Relaxed structures from a DFT study of HCl adsorbed on hydroxylated α-Al2O3(0001), with 5.1 terminal OH and 5.1 bridging OH per nm²

They can include metastable forms and reference structures, such as a clean host or a free molecule. Learned potentials proposed many of the starting structures, and made any amorphous part.

A slab (Al56ClH29O98), relaxed in r2SCAN+rVV10 with the first 56 atoms held:
184
Lattice="12.5758 0 0 -6.2879 10.891 0 0 0 29" pbc="T T F"
H 12.078 0.426 5.001
H 7.579 1.984 5.002
H 3.086 3.545 5.004
H -1.402 5.098 5.001
H 6.686 6.653 5.001
H 2.189 8.203 5
H -2.3 9.76 5
O 7.993 1.371 5.608
O 3.509 2.935 5.607
O -0.982 4.489 5.608
O 7.103 6.043 5.608
O 2.608 7.595 5.608
O -1.886 9.149 5.608
O 6.199 10.703 5.608
H 1.772 1.181 7.071
H 9.855 2.739 7.071
H 5.361 4.297 7.069
H 0.868 5.855 7.068
H -3.622 7.409 7.069
H 4.464 8.963 7.069
H -0.028 10.52 7.068
Al 7.934 1.521 7.303
Al 3.443 3.078 7.303
Al -1.048 4.633 7.303
Al 7.036 6.189 7.303
Al 2.545 7.744 7.303
Al -1.947 9.3 7.302
Al 6.138 10.855 7.303
O 1.209 1.086 7.858
O 9.293 2.642 7.858
O 4.803 4.198 7.859
O 0.311 5.755 7.858
O -4.18 7.31 7.858
O 3.904 8.866 7.857
O -0.588 10.422 7.856
O 10.981 0.625 8.012
O 3.784 1.529 8.037
O 6.489 2.181 8.012
O -0.707 3.085 8.038
O 1.997 3.737 8.011
O 7.378 4.64 8.038
O -2.493 5.293 8.012
O 2.887 6.196 8.038
O 5.591 6.848 8.012
O -1.605 7.752 8.038
O 1.1 8.405 8.012
O 6.479 9.307 8.038
O -3.392 9.96 8.012
O 1.988 10.864 8.038
Al 5.336 1.127 8.858
Al 0.845 2.683 8.858
Al 8.929 4.239 8.858
Al 4.438 5.795 8.858
Al -0.054 7.351 8.858
Al -4.545 8.906 8.858
Al 3.539 10.462 8.858
Al 2.732 0.521 9.204
Al 10.817 2.077 9.203
Al 6.325 3.631 9.202
Al 1.833 5.188 9.203
Al -2.656 6.744 9.203
Al 5.427 8.301 9.201
Al 0.935 9.856 9.202
O 4.303 0.081 10.101
O 6.743 0.548 10.125
O 9.606 0.963 10.136
O -0.187 1.636 10.096
O 2.255 2.106 10.129
O 5.113 2.522 10.143
O 7.897 3.191 10.097
O 10.339 3.661 10.127
O 0.625 4.076 10.141
O 3.406 4.748 10.1
O 5.848 5.217 10.128
O 8.71 5.632 10.138
O -1.084 6.303 10.1
O 1.357 6.771 10.13
O 4.218 7.187 10.142
O 6.998 7.858 10.099
O -3.135 8.33 10.13
O -0.274 8.744 10.14
O 2.509 9.413 10.097
O 4.949 9.88 10.126
O -4.766 10.298 10.14
Al 7.173 6.227 10.947
Al 12.558 0.006 10.952
Al 8.069 1.558 10.95
Al 3.575 3.117 10.96
Al -0.912 4.671 10.959
Al 2.678 7.783 10.953
Al -1.81 9.34 10.959
Al 5.4 1.031 11.462
Al 0.911 2.589 11.465
Al 9.005 4.138 11.462
Al 4.504 5.7 11.455
Al 0.015 7.253 11.464
Al -4.472 8.815 11.462
Al 3.609 10.366 11.46
O 8.355 0.067 12.269
O 11.218 0.481 12.277
O 1.091 0.955 12.312
O 3.863 1.633 12.285
O 6.727 2.042 12.279
O 9.175 2.507 12.317
O -0.629 3.186 12.274
O 2.237 3.603 12.294
O 4.682 4.078 12.328
O 7.463 4.738 12.273
O -2.255 5.157 12.288
O 0.188 5.623 12.323
O 2.975 6.296 12.288
O 5.826 6.708 12.297
O 8.278 7.181 12.316
O -1.523 7.855 12.277
O 1.34 8.27 12.283
O 3.785 8.732 12.324
O 6.564 9.407 12.275
O -3.152 9.829 12.296
O -0.714 10.294 12.321
Al 2.651 0.526 13.227
Al 10.75 2.062 13.236
Al 6.259 3.613 13.209
Al 1.753 5.181 13.239
Al -2.72 6.741 13.223
Al 5.359 8.304 13.218
Al 0.858 9.851 13.223
Al 8.143 1.458 13.543
Al 7.258 6.138 13.536
Al 2.737 7.7 13.548
Al -6.234 10.804 13.549
Al 3.631 3.027 13.564
Al -0.846 4.573 13.56
Al -1.745 9.255 13.561
O 6.977 0.417 14.393
O 9.678 1.052 14.379
O 2.481 1.984 14.431
O 5.189 2.632 14.376
O -2.009 3.532 14.413
O 0.699 4.164 14.389
O 6.122 5.08 14.412
O 8.792 5.733 14.383
O 1.591 6.648 14.397
O 4.291 7.294 14.413
O -2.894 8.2 14.412
O -0.197 8.841 14.38
O 5.191 9.75 14.411
O -4.683 10.397 14.386
O -0.338 1.505 14.485
O 7.765 3.05 14.54
O 6.866 7.736 14.527
O 3.268 4.623 14.571
O -1.213 6.178 14.554
O 2.378 9.289 14.551
O -2.104 10.857 14.586
Al 4.638 5.709 14.983
Al 5.549 1.091 15.12
Al 1.014 2.615 15.148
Al 9.115 4.177 15.111
Al 0.15 7.297 15.127
Al -4.347 8.845 15.115
Al 3.743 10.406 15.125
H 6.335 7.657 15.335
H -0.778 1.406 15.351
H 7.251 2.912 15.355
H 2.738 4.571 15.431
H -1.756 6.076 15.352
H 1.853 9.172 15.362
H -2.696 10.786 15.353
O 0.519 2.245 16.739
O 5.597 1.337 16.804
O 8.918 4.278 16.802
O 4.825 5.666 16.799
O 0.078 7.407 16.821
O -4.524 8.842 16.806
O 3.571 10.432 16.814
H 5.528 5.1 17.146
H 3.899 5.379 17.237
H 0.582 6.777 17.345
H 6.006 0.731 17.422
H 9.346 3.687 17.421
Cl 2.236 4.827 17.357
H -3.993 8.322 17.406
H 0.872 2.703 17.501
H 4.196 10.091 17.451

A slab (Al56ClH29O98), relaxed in r2SCAN+rVV10 with the first 56 atoms held:
184
Lattice="12.5758 0 0 -6.2879 10.891 0 0 0 29" pbc="T T F"
H 12.078 0.426 5.001
H 7.579 1.984 5.002
H 3.086 3.545 5.004
H -1.402 5.098 5.001
H 6.686 6.653 5.001
H 2.189 8.203 5
H -2.3 9.76 5
O 7.993 1.371 5.608
O 3.509 2.935 5.607
O -0.982 4.489 5.608
O 7.103 6.043 5.608
O 2.608 7.595 5.608
O -1.886 9.149 5.608
O 6.199 10.703 5.608
H 1.772 1.181 7.071
H 9.855 2.739 7.071
H 5.361 4.297 7.069
H 0.868 5.855 7.068
H -3.622 7.409 7.069
H 4.464 8.963 7.069
H -0.028 10.52 7.068
Al 7.934 1.521 7.303
Al 3.443 3.078 7.303
Al -1.048 4.633 7.303
Al 7.036 6.189 7.303
Al 2.545 7.744 7.303
Al -1.947 9.3 7.302
Al 6.138 10.855 7.303
O 1.209 1.086 7.858
O 9.293 2.642 7.858
O 4.803 4.198 7.859
O 0.311 5.755 7.858
O -4.18 7.31 7.858
O 3.904 8.866 7.857
O -0.588 10.422 7.856
O 10.981 0.625 8.012
O 3.784 1.529 8.037
O 6.489 2.181 8.012
O -0.707 3.085 8.038
O 1.997 3.737 8.011
O 7.378 4.64 8.038
O -2.493 5.293 8.012
O 2.887 6.196 8.038
O 5.591 6.848 8.012
O -1.605 7.752 8.038
O 1.1 8.405 8.012
O 6.479 9.307 8.038
O -3.392 9.96 8.012
O 1.988 10.864 8.038
Al 5.336 1.127 8.858
Al 0.845 2.683 8.858
Al 8.929 4.239 8.858
Al 4.438 5.795 8.858
Al -0.054 7.351 8.858
Al -4.545 8.906 8.858
Al 3.539 10.462 8.858
Al 2.733 0.524 9.201
Al 10.816 2.079 9.2
Al 6.322 3.632 9.201
Al 1.834 5.188 9.206
Al -2.654 6.742 9.205
Al 5.424 8.299 9.201
Al 0.935 9.854 9.204
O 4.302 0.076 10.1
O 6.746 0.546 10.129
O 9.606 0.965 10.141
O -0.19 1.638 10.091
O 2.254 2.104 10.123
O 5.116 2.515 10.132
O 7.897 3.192 10.098
O 10.337 3.663 10.128
O 0.622 4.077 10.139
O 3.405 4.749 10.095
O 5.847 5.221 10.121
O 8.709 5.638 10.142
O -1.085 6.301 10.11
O 1.352 6.77 10.13
O 4.218 7.192 10.139
O 7 7.86 10.102
O -3.134 8.325 10.134
O -0.275 8.741 10.143
O 2.507 9.415 10.099
O 4.951 9.885 10.127
O -4.765 10.296 10.14
Al 12.56 0.014 10.939
Al 7.165 6.224 10.948
Al 8.067 1.562 10.954
Al 3.579 3.117 10.963
Al -0.908 4.668 10.967
Al 2.675 7.777 10.957
Al -1.807 9.337 10.952
Al 5.404 1.035 11.458
Al 0.916 2.602 11.463
Al 9.004 4.141 11.458
Al 4.494 5.698 11.462
Al 0.023 7.23 11.482
Al -4.479 8.812 11.453
Al 3.602 10.373 11.455
O 8.357 0.076 12.28
O 11.217 0.491 12.285
O 1.087 0.956 12.294
O 3.874 1.636 12.271
O 6.731 2.042 12.286
O 9.172 2.513 12.323
O -0.634 3.186 12.267
O 2.231 3.589 12.286
O 4.699 4.055 12.269
O 7.465 4.747 12.265
O -2.257 5.156 12.29
O 2.965 6.311 12.274
O 5.832 6.72 12.288
O -1.526 7.845 12.299
O 1.331 8.269 12.294
O 3.773 8.751 12.316
O 6.561 9.405 12.286
O -3.157 9.816 12.299
O -0.71 10.291 12.322
O 0.207 5.611 12.358
O 8.274 7.199 12.351
Al 2.664 0.549 13.184
Al 10.749 2.084 13.23
Al 6.24 3.63 13.19
Al -2.725 6.719 13.224
Al 5.326 8.306 13.194
Al 0.865 9.851 13.221
Al 1.814 5.14 13.343
Al 7.226 6.121 13.546
Al -6.252 10.841 13.526
Al 8.142 1.47 13.554
Al 3.637 3.079 13.575
Al -0.828 4.563 13.562
Al 2.738 7.68 13.55
Al -1.74 9.249 13.552
O 6.989 0.42 14.417
O 9.693 1.062 14.391
O 2.513 1.949 14.407
O 5.205 2.623 14.377
O -2.019 3.539 14.409
O 0.661 4.117 14.434
O 6.076 5.073 14.383
O 8.777 5.741 14.39
O 1.589 6.657 14.443
O 4.302 7.301 14.378
O -0.202 8.851 14.397
O 5.208 9.765 14.42
O -4.697 10.424 14.356
O -0.298 1.557 14.512
O 3.267 4.625 14.464
O -2.891 8.204 14.465
O 2.376 9.291 14.536
O -2.112 10.846 14.533
O 7.77 3.066 14.556
O -1.225 6.175 14.559
O 6.866 7.7 14.625
Al 4.56 5.68 15.042
Al -4.39 8.856 14.954
Al 5.529 1.073 15.095
Al 9.114 4.189 15.114
Al 0.132 7.297 15.123
Al 3.736 10.399 15.11
Al 1.146 2.622 15.248
H 11.755 1.379 15.31
H 7.16 3.001 15.308
H 6.204 7.594 15.331
H 1.837 9.192 15.338
H -2.683 10.8 15.313
H -1.755 6.052 15.363
H 2.61 4.273 15.903
O 2.048 3.723 16.537
O -4.515 9.318 16.741
O 5.362 1.147 16.799
O 9.045 4.347 16.816
O 4.661 5.852 16.758
O -0.011 7.389 16.825
O 3.568 10.456 16.808
H -4.843 10.264 16.916
Cl 0.807 1.227 17.148
H 2.637 3.276 17.157
H 5.235 5.27 17.257
H 5.872 0.584 17.381
H 9.404 3.689 17.41
H 0.469 6.794 17.4
H 3.947 9.812 17.404
H -4.143 8.918 17.533

A slab (Al56ClH29O98), relaxed in r2SCAN+rVV10 with the first 56 atoms held:
184
Lattice="12.5758 0 0 -6.2879 10.891 0 0 0 29" pbc="T T F"
H 12.078 0.426 5.001
H 7.579 1.984 5.002
H 3.086 3.545 5.004
H -1.402 5.098 5.001
H 6.686 6.653 5.001
H 2.189 8.203 5
H -2.3 9.76 5
O 7.993 1.371 5.608
O 3.509 2.935 5.607
O -0.982 4.489 5.608
O 7.103 6.043 5.608
O 2.608 7.595 5.608
O -1.886 9.149 5.608
O 6.199 10.703 5.608
H 1.772 1.181 7.071
H 9.855 2.739 7.071
H 5.361 4.297 7.069
H 0.868 5.855 7.068
H -3.622 7.409 7.069
H 4.464 8.963 7.069
H -0.028 10.52 7.068
Al 7.934 1.521 7.303
Al 3.443 3.078 7.303
Al -1.048 4.633 7.303
Al 7.036 6.189 7.303
Al 2.545 7.744 7.303
Al -1.947 9.3 7.302
Al 6.138 10.855 7.303
O 1.209 1.086 7.858
O 9.293 2.642 7.858
O 4.803 4.198 7.859
O 0.311 5.755 7.858
O -4.18 7.31 7.858
O 3.904 8.866 7.857
O -0.588 10.422 7.856
O 10.981 0.625 8.012
O 3.784 1.529 8.037
O 6.489 2.181 8.012
O -0.707 3.085 8.038
O 1.997 3.737 8.011
O 7.378 4.64 8.038
O -2.493 5.293 8.012
O 2.887 6.196 8.038
O 5.591 6.848 8.012
O -1.605 7.752 8.038
O 1.1 8.405 8.012
O 6.479 9.307 8.038
O -3.392 9.96 8.012
O 1.988 10.864 8.038
Al 5.336 1.127 8.858
Al 0.845 2.683 8.858
Al 8.929 4.239 8.858
Al 4.438 5.795 8.858
Al -0.054 7.351 8.858
Al -4.545 8.906 8.858
Al 3.539 10.462 8.858
Al 2.735 0.519 9.202
Al 10.816 2.076 9.202
Al 6.326 3.632 9.201
Al 1.832 5.19 9.2
Al -2.658 6.746 9.206
Al 5.428 8.298 9.203
Al 0.936 9.855 9.204
O 4.304 0.077 10.097
O 6.745 0.548 10.126
O 9.61 0.964 10.137
O -0.187 1.636 10.1
O 2.251 2.106 10.123
O 5.116 2.52 10.134
O 7.899 3.192 10.095
O 10.342 3.661 10.133
O 0.621 4.076 10.142
O 3.403 4.747 10.093
O 5.848 5.216 10.124
O 8.709 5.631 10.143
O -1.087 6.305 10.104
O 1.353 6.769 10.131
O 4.217 7.187 10.139
O 7.002 7.858 10.097
O -3.132 8.331 10.135
O -0.274 8.741 10.145
O 2.51 9.411 10.097
O 4.95 9.882 10.128
O -4.762 10.301 10.142
Al 3.579 3.117 10.938
Al 12.561 0.001 10.952
Al 8.07 1.559 10.95
Al -0.915 4.675 10.958
Al 7.169 6.228 10.956
Al 2.68 7.78 10.957
Al -1.807 9.342 10.97
Al 5.406 1.034 11.461
Al 0.91 2.584 11.453
Al 8.996 4.147 11.463
Al 4.508 5.699 11.458
Al 0.01 7.256 11.469
Al -4.47 8.808 11.466
Al 3.613 10.36 11.462
O 8.363 0.068 12.262
O 11.225 0.488 12.286
O 1.086 0.96 12.327
O 3.855 1.626 12.254
O 6.732 2.045 12.282
O 9.171 2.512 12.31
O -0.618 3.181 12.293
O 2.222 3.603 12.287
O 4.68 4.07 12.3
O 7.462 4.733 12.284
O -2.252 5.159 12.296
O 0.185 5.62 12.334
O 2.968 6.296 12.272
O 5.831 6.705 12.28
O 8.279 7.178 12.32
O -1.524 7.856 12.296
O 1.342 8.267 12.29
O 3.785 8.731 12.325
O 6.565 9.404 12.27
O -3.149 9.827 12.304
O -0.716 10.291 12.314
Al 2.668 0.509 13.219
Al 10.729 2.071 13.203
Al 6.253 3.624 13.239
Al 1.763 5.189 13.221
Al -2.735 6.754 13.239
Al 5.363 8.278 13.231
Al 0.856 9.849 13.199
Al 8.138 1.464 13.547
Al 3.644 3.027 13.513
Al 6.348 10.781 13.544
Al -0.869 4.587 13.561
Al 7.245 6.129 13.556
Al 2.752 7.689 13.559
Al -1.741 9.271 13.594
O 5.164 2.623 14.334
O 6.986 0.387 14.365
O 9.692 1.051 14.364
O 2.497 1.974 14.382
O -2.009 3.516 14.406
O 0.681 4.177 14.43
O 6.089 5.085 14.412
O 8.794 5.718 14.386
O 1.593 6.631 14.402
O 4.295 7.272 14.39
O -2.9 8.215 14.438
O -0.182 8.834 14.378
O 5.189 9.742 14.397
O -4.676 10.402 14.382
O 3.263 4.618 14.509
O 6.865 7.727 14.507
O -0.322 1.483 14.59
O 7.758 3.016 14.598
O -1.214 6.176 14.593
O 2.396 9.274 14.591
O -2.051 10.876 14.627
Al 1.035 2.595 15.008
Al 5.605 1.137 15.124
Al 9.101 4.157 15.124
Al 4.633 5.718 15.112
Al 0.158 7.296 15.124
Al -4.367 8.852 15.143
Al 3.75 10.402 15.11
H 11.66 1.352 15.349
H 2.77 4.51 15.337
H 7.274 2.761 15.437
H -1.793 6.079 15.368
H 6.392 7.632 15.353
H 1.799 9.181 15.352
H -2.617 10.855 15.447
O 6.227 1.799 16.599
O 1.301 2.462 16.774
O 9.146 4.318 16.818
O 4.387 5.684 16.799
O 0.185 7.467 16.817
O -4.803 8.61 16.771
O 3.813 10.661 16.799
H 2.047 1.66 17.078
H 6.651 1.27 17.275
Cl 3.144 0.478 17.389
H 9.267 3.601 17.438
H 4.929 5.157 17.386
H 0.733 6.954 17.407
H 4.236 10.036 17.387
H 0.78 2.768 17.52
H -4.456 9.172 17.464

A slab (Al56ClH29O98), relaxed in r2SCAN+rVV10 with the first 56 atoms held:
184
Lattice="12.5758 0 0 -6.2879 10.891 0 0 0 29" pbc="T T F"
H 12.078 0.426 5.001
H 7.579 1.984 5.002
H 3.086 3.545 5.004
H -1.402 5.098 5.001
H 6.686 6.653 5.001
H 2.189 8.203 5
H -2.3 9.76 5
O 7.993 1.371 5.608
O 3.509 2.935 5.607
O -0.982 4.489 5.608
O 7.103 6.043 5.608
O 2.608 7.595 5.608
O -1.886 9.149 5.608
O 6.199 10.703 5.608
H 1.772 1.181 7.071
H 9.855 2.739 7.071
H 5.361 4.297 7.069
H 0.868 5.855 7.068
H -3.622 7.409 7.069
H 4.464 8.963 7.069
H -0.028 10.52 7.068
Al 7.934 1.521 7.303
Al 3.443 3.078 7.303
Al -1.048 4.633 7.303
Al 7.036 6.189 7.303
Al 2.545 7.744 7.303
Al -1.947 9.3 7.302
Al 6.138 10.855 7.303
O 1.209 1.086 7.858
O 9.293 2.642 7.858
O 4.803 4.198 7.859
O 0.311 5.755 7.858
O -4.18 7.31 7.858
O 3.904 8.866 7.857
O -0.588 10.422 7.856
O 10.981 0.625 8.012
O 3.784 1.529 8.037
O 6.489 2.181 8.012
O -0.707 3.085 8.038
O 1.997 3.737 8.011
O 7.378 4.64 8.038
O -2.493 5.293 8.012
O 2.887 6.196 8.038
O 5.591 6.848 8.012
O -1.605 7.752 8.038
O 1.1 8.405 8.012
O 6.479 9.307 8.038
O -3.392 9.96 8.012
O 1.988 10.864 8.038
Al 5.336 1.127 8.858
Al 0.845 2.683 8.858
Al 8.929 4.239 8.858
Al 4.438 5.795 8.858
Al -0.054 7.351 8.858
Al -4.545 8.906 8.858
Al 3.539 10.462 8.858
Al 2.733 0.52 9.203
Al 10.817 2.078 9.203
Al 6.325 3.633 9.203
Al 1.834 5.187 9.202
Al -2.656 6.744 9.203
Al 5.426 8.3 9.201
Al 0.934 9.857 9.204
O 4.305 0.081 10.095
O 6.749 0.551 10.133
O 9.608 0.961 10.141
O -0.187 1.633 10.098
O 2.256 2.102 10.129
O 5.119 2.519 10.144
O 7.897 3.192 10.095
O 10.339 3.661 10.127
O 0.627 4.076 10.137
O 3.408 4.745 10.099
O 5.846 5.216 10.126
O 8.708 5.631 10.14
O -1.084 6.303 10.098
O 1.355 6.772 10.128
O 4.216 7.19 10.14
O 6.996 7.86 10.096
O -3.136 8.328 10.124
O -0.275 8.744 10.141
O 2.508 9.415 10.101
O 4.948 9.882 10.131
O -4.768 10.297 10.142
Al 7.17 6.229 10.948
Al 12.561 0.004 10.956
Al 8.072 1.567 10.953
Al 3.581 3.113 10.961
Al -0.911 4.67 10.956
Al 2.678 7.78 10.951
Al -1.816 9.341 10.951
Al 5.408 1.038 11.466
Al 0.921 2.583 11.461
Al 8.997 4.151 11.465
Al 4.508 5.689 11.462
Al 0.012 7.253 11.464
Al -4.479 8.81 11.461
Al 3.605 10.365 11.457
O 8.361 0.07 12.289
O 11.219 0.481 12.294
O 1.09 0.951 12.323
O 3.87 1.627 12.278
O 6.736 2.05 12.305
O 9.175 2.509 12.301
O -0.615 3.186 12.263
O 2.242 3.597 12.286
O 4.684 4.065 12.331
O 7.448 4.729 12.273
O -2.248 5.159 12.289
O 0.19 5.622 12.318
O 2.97 6.293 12.269
O 5.823 6.71 12.283
O 8.267 7.182 12.305
O -1.525 7.844 12.281
O 1.342 8.271 12.287
O 3.781 8.745 12.339
O 6.553 9.404 12.287
O -3.156 9.819 12.283
O -0.712 10.294 12.312
Al 2.667 0.507 13.236
Al 10.751 2.083 13.189
Al 1.76 5.174 13.212
Al -2.741 6.737 13.232
Al 5.355 8.281 13.226
Al 0.845 9.86 13.212
Al 6.255 3.628 13.265
Al 7.227 6.132 13.533
Al 2.736 7.674 13.545
Al -1.748 9.241 13.548
Al 8.136 1.494 13.55
Al 3.656 3.016 13.561
Al -0.835 4.585 13.561
Al -6.229 10.8 13.557
O 8.764 5.727 14.327
O 6.996 0.427 14.421
O 9.693 1.065 14.368
O 2.497 1.968 14.408
O 5.204 2.61 14.397
O -1.988 3.503 14.374
O 0.715 4.16 14.377
O 6.079 5.094 14.413
O 1.582 6.623 14.387
O 4.285 7.287 14.383
O -2.898 8.194 14.408
O -0.196 8.834 14.364
O 5.19 9.751 14.447
O -4.691 10.388 14.39
O -0.31 1.506 14.546
O 6.858 7.73 14.535
O -2.118 10.838 14.52
O 7.838 3.076 14.612
O 3.283 4.615 14.566
O -1.209 6.135 14.636
O 2.367 9.254 14.603
Al 3.703 10.393 15.005
Al 5.529 1.057 15.139
Al 1.052 2.616 15.116
Al 9.197 4.24 15.125
Al 4.633 5.742 15.123
Al 0.14 7.287 15.118
Al -4.348 8.836 15.119
H 11.689 1.447 15.322
H 2.709 4.522 15.344
H 6.352 7.602 15.355
H 1.768 9.136 15.363
H -2.59 10.718 15.363
H 7.531 2.746 15.492
H -1.713 5.896 15.461
O 9.705 4.914 16.631
O 5.144 0.885 16.787
O 0.949 2.717 16.814
O 4.559 5.913 16.817
O 0.318 7.586 16.789
O -4.519 8.882 16.811
O 3.564 10.689 16.775
H 9.218 0.642 17.076
H 10.033 4.354 17.338
Cl 8.228 1.994 17.401
H 1.438 2.137 17.397
H 4.967 5.306 17.434
H 0.698 6.951 17.395
H -4.033 8.305 17.399
H 5.792 1.032 17.476
H 3.755 10.101 17.512

A slab (Al56ClH29O98), relaxed in r2SCAN+rVV10 with the first 56 atoms held:
184
Lattice="12.5758 0 0 -6.2879 10.891 0 0 0 29" pbc="T T F"
H 12.078 0.426 5.001
H 7.579 1.984 5.002
H 3.086 3.545 5.004
H -1.402 5.098 5.001
H 6.686 6.653 5.001
H 2.189 8.203 5
H -2.3 9.76 5
O 7.993 1.371 5.608
O 3.509 2.935 5.607
O -0.982 4.489 5.608
O 7.103 6.043 5.608
O 2.608 7.595 5.608
O -1.886 9.149 5.608
O 6.199 10.703 5.608
H 1.772 1.181 7.071
H 9.855 2.739 7.071
H 5.361 4.297 7.069
H 0.868 5.855 7.068
H -3.622 7.409 7.069
H 4.464 8.963 7.069
H -0.028 10.52 7.068
Al 7.934 1.521 7.303
Al 3.443 3.078 7.303
Al -1.048 4.633 7.303
Al 7.036 6.189 7.303
Al 2.545 7.744 7.303
Al -1.947 9.3 7.302
Al 6.138 10.855 7.303
O 1.209 1.086 7.858
O 9.293 2.642 7.858
O 4.803 4.198 7.859
O 0.311 5.755 7.858
O -4.18 7.31 7.858
O 3.904 8.866 7.857
O -0.588 10.422 7.856
O 10.981 0.625 8.012
O 3.784 1.529 8.037
O 6.489 2.181 8.012
O -0.707 3.085 8.038
O 1.997 3.737 8.011
O 7.378 4.64 8.038
O -2.493 5.293 8.012
O 2.887 6.196 8.038
O 5.591 6.848 8.012
O -1.605 7.752 8.038
O 1.1 8.405 8.012
O 6.479 9.307 8.038
O -3.392 9.96 8.012
O 1.988 10.864 8.038
Al 5.336 1.127 8.858
Al 0.845 2.683 8.858
Al 8.929 4.239 8.858
Al 4.438 5.795 8.858
Al -0.054 7.351 8.858
Al -4.545 8.906 8.858
Al 3.539 10.462 8.858
Al 2.734 0.519 9.205
Al 10.817 2.077 9.2
Al 6.323 3.634 9.202
Al 1.834 5.189 9.203
Al -2.658 6.745 9.203
Al 5.428 8.299 9.204
Al 0.934 9.855 9.203
O 4.308 0.077 10.101
O 6.748 0.546 10.13
O 9.606 0.962 10.141
O -0.188 1.634 10.097
O 2.256 2.104 10.129
O 5.116 2.519 10.14
O 7.895 3.193 10.096
O 10.337 3.658 10.121
O 0.625 4.075 10.135
O 3.406 4.748 10.101
O 5.847 5.217 10.13
O 8.705 5.632 10.138
O -1.084 6.305 10.094
O 1.358 6.775 10.128
O 4.216 7.188 10.143
O 6.999 7.859 10.103
O -3.136 8.326 10.13
O -0.272 8.745 10.141
O 2.508 9.416 10.1
O 4.95 9.885 10.128
O -4.766 10.298 10.14
Al 12.562 0.005 10.95
Al 8.067 1.564 10.945
Al -0.915 4.674 10.945
Al 3.581 3.116 10.958
Al 7.17 6.228 10.962
Al 2.678 7.785 10.956
Al -1.81 9.334 10.962
Al 5.405 1.024 11.466
Al 0.92 2.591 11.459
Al 8.994 4.149 11.456
Al 4.506 5.698 11.465
Al 0.018 7.256 11.466
Al -4.471 8.806 11.467
Al 3.604 10.366 11.453
O 8.364 0.067 12.295
O 11.213 0.486 12.295
O 1.089 0.957 12.315
O 3.869 1.629 12.278
O 6.726 2.044 12.284
O 9.168 2.513 12.304
O -0.623 3.186 12.263
O 2.239 3.602 12.291
O 4.681 4.069 12.324
O 7.459 4.741 12.284
O -2.26 5.153 12.27
O 0.198 5.619 12.303
O 2.965 6.296 12.285
O 5.831 6.712 12.289
O 8.276 7.174 12.33
O -1.52 7.857 12.273
O 1.34 8.268 12.298
O 3.788 8.742 12.318
O 6.56 9.406 12.283
O -3.152 9.825 12.287
O -0.702 10.29 12.336
Al 2.666 0.515 13.223
Al 10.745 2.093 13.197
Al 6.248 3.633 13.234
Al 1.755 5.188 13.233
Al -2.718 6.729 13.238
Al 5.357 8.286 13.214
Al 0.861 9.842 13.262
Al 8.114 1.484 13.53
Al -0.842 4.586 13.536
Al -6.223 10.809 13.545
Al 3.647 3.026 13.558
Al 7.244 6.132 13.567
Al 2.74 7.685 13.552
Al -1.738 9.238 13.562
O 6.995 0.426 14.422
O 9.675 1.108 14.383
O 2.495 1.975 14.409
O 5.194 2.612 14.389
O -1.997 3.537 14.389
O 0.701 4.174 14.38
O 6.075 5.093 14.415
O 8.786 5.722 14.414
O -1.23 6.18 14.45
O 1.581 6.654 14.436
O 4.297 7.297 14.372
O -2.904 8.197 14.402
O -0.196 8.836 14.417
O 5.201 9.763 14.432
O -4.688 10.402 14.38
O -0.319 1.52 14.522
O 7.753 3.07 14.523
O 3.278 4.626 14.564
O 6.872 7.735 14.568
O 2.393 9.278 14.553
O -2.116 10.841 14.551
Al 3.713 10.419 14.963
Al 5.534 1.063 15.125
Al 1.045 2.626 15.111
Al 9.127 4.159 15.116
Al 4.633 5.755 15.131
Al -4.339 8.856 15.118
Al 0.117 7.28 15.169
H 11.734 1.443 15.334
H 7.242 2.976 15.345
H -1.655 6.081 15.324
H 2.73 4.524 15.36
H 6.33 7.616 15.366
H 2.007 9.018 15.45
H -2.654 10.737 15.355
O -0.562 6.893 16.703
O 5.426 1.117 16.821
O 0.879 2.637 16.803
O 8.929 3.837 16.778
O 4.637 5.827 16.828
O -4.393 9.005 16.813
O 3.636 10.674 16.777
H 9.585 0.642 17.066
H 3.07 9.916 17.223
H 4.062 6.428 17.306
Cl 1.977 8.492 17.346
H 5.79 0.453 17.405
H 1.399 2.099 17.398
H -3.917 8.431 17.41
H 9.116 4.404 17.522
H -0.148 7.152 17.525
